Relaxed point defects in Sc2Zr2N3 (C2/m)

Each is one defect in a periodic cell, named by the atoms that it adds and removes. Nearby atoms may have rearranged, and its site needn't be the most stable one. Unless it was free, the lattice is the bulk crystal's, which may come from another functional.

One Zr vacancy (N27Sc18Zr17), relaxed in r2SCAN:
62
Lattice="0 -9.7114 0 -6.419 4.8557 5.4781 -9.6468 0 -5.4488" pbc="T T T"
N -9.632 -6.507 -5.433
N -9.632 -3.204 -5.433
N -7.239 -4.856 -4.082
Zr -8.569 -6.506 -3.486
Zr -8.569 -3.205 -3.486
Zr -6.433 -8.144 -1.984
Zr -11.737 -6.481 -1.968
Zr -6.383 -4.856 -1.954
Zr -11.737 -3.23 -1.968
Zr -6.433 -1.567 -1.984
Zr -11.744 0 -1.982
N -7.767 -6.502 -1.36
N -7.767 -3.209 -1.36
N -2.41 -8.098 -1.34
N -13.146 -4.856 -1.281
N -2.418 -4.856 -1.323
N -13.127 -1.614 -1.317
N -2.41 -1.614 -1.34
N -13.127 1.614 -1.317
N -7.701 0 -1.233
Sc -3.873 -6.481 -0.641
Sc -9.245 -4.856 -0.63
Sc -3.873 -3.231 -0.641
Sc -9.216 -1.599 -0.621
Sc -14.584 0 -0.625
Sc -3.881 0 -0.638
Sc -9.216 1.599 -0.621
Sc -14.573 -3.273 -0.549
Sc -14.573 3.273 -0.549
N -10.709 -6.469 0.026
N -5.346 -4.856 0.008
N -10.709 -3.243 0.026
N -5.347 -1.616 0.012
N -10.681 0 -0.019
N -5.347 1.616 0.012
Sc -1.446 -8.121 0.641
Sc -1.472 -4.856 0.646
Sc -12.144 -1.602 0.648
Sc -1.446 -1.591 0.641
Sc -12.144 1.602 0.648
Sc -6.826 -6.478 0.658
Sc -12.233 -4.856 0.695
Sc -6.826 -3.233 0.658
Sc -6.807 0 0.712
N -2.926 -6.475 1.348
N -8.308 -4.856 1.322
N -2.926 -3.237 1.348
N -2.891 0 1.344
N -13.569 -3.126 1.395
N -8.287 -1.627 1.358
N -8.287 1.627 1.358
N -13.569 3.126 1.395
Zr -4.297 -4.856 1.994
Zr -9.671 -3.229 1.996
Zr -4.307 -1.624 2.007
Zr -9.661 0 2.024
Zr -4.307 1.624 2.007
Zr -9.671 3.229 1.996
Zr -7.466 -4.856 3.464
Zr -7.449 -1.607 3.49
Zr -7.449 1.607 3.49
N -6.463 -4.856 5.303

One Sc vacancy (N27Sc17Zr18), relaxed in r2SCAN:
62
Lattice="0 -9.7114 0 -6.419 4.8557 5.4781 -9.6468 0 -5.4488" pbc="T T T"
N -9.648 -6.48 -5.443
N -9.648 -3.231 -5.443
N -7.325 -8.015 -4.04
N -7.325 -1.697 -4.04
Zr -8.636 -6.425 -3.45
Zr -8.636 -3.286 -3.45
Zr -8.523 0 -3.507
Zr -6.368 -8.075 -1.996
Zr -6.395 -4.856 -1.974
Zr -6.368 -1.636 -1.996
Zr -11.728 0 -1.962
Zr -11.766 -6.437 -1.877
Zr -11.766 -3.274 -1.877
N -13.193 -4.856 -1.455
N -7.711 0 -1.37
N -2.408 -8.096 -1.334
N -7.757 -6.494 -1.331
N -2.423 -4.856 -1.336
N -7.757 -3.218 -1.331
N -13.124 -1.637 -1.296
N -2.408 -1.615 -1.334
N -13.124 1.637 -1.296
Sc -3.87 -6.485 -0.644
Sc -9.254 -4.856 -0.614
Sc -14.587 -3.238 -0.595
Sc -3.87 -3.226 -0.644
Sc -9.209 -1.598 -0.626
Sc -14.588 0 -0.622
Sc -3.878 0 -0.643
Sc -9.209 1.598 -0.626
Sc -14.587 3.238 -0.595
N -16.04 -4.856 0.025
N -5.364 -4.856 -0.008
N -10.632 -3.146 -0.023
N -5.343 -1.619 0.021
N -10.704 0 0.011
N -5.343 1.619 0.021
N -10.632 3.146 -0.023
Sc -1.496 -4.856 0.647
Sc -1.471 -8.092 0.66
Sc -6.837 -6.478 0.657
Sc -6.837 -3.233 0.657
Sc -12.183 -1.62 0.672
Sc -1.471 -1.62 0.66
Sc -6.809 0 0.654
Sc -12.183 1.62 0.672
N -8.323 -4.856 1.347
N -2.939 -6.468 1.364
N -2.939 -3.244 1.364
N -8.282 -1.623 1.364
N -13.651 0 1.369
N -2.923 0 1.356
N -8.282 1.623 1.364
Zr -4.345 -4.856 1.972
Zr -9.718 -3.237 1.967
Zr -4.296 -1.619 2
Zr -9.666 0 2.011
Zr -4.296 1.619 2
Zr -9.718 3.237 1.967
Zr -7.49 -4.856 3.484
Zr -7.458 -1.62 3.487
Zr -7.458 1.62 3.487
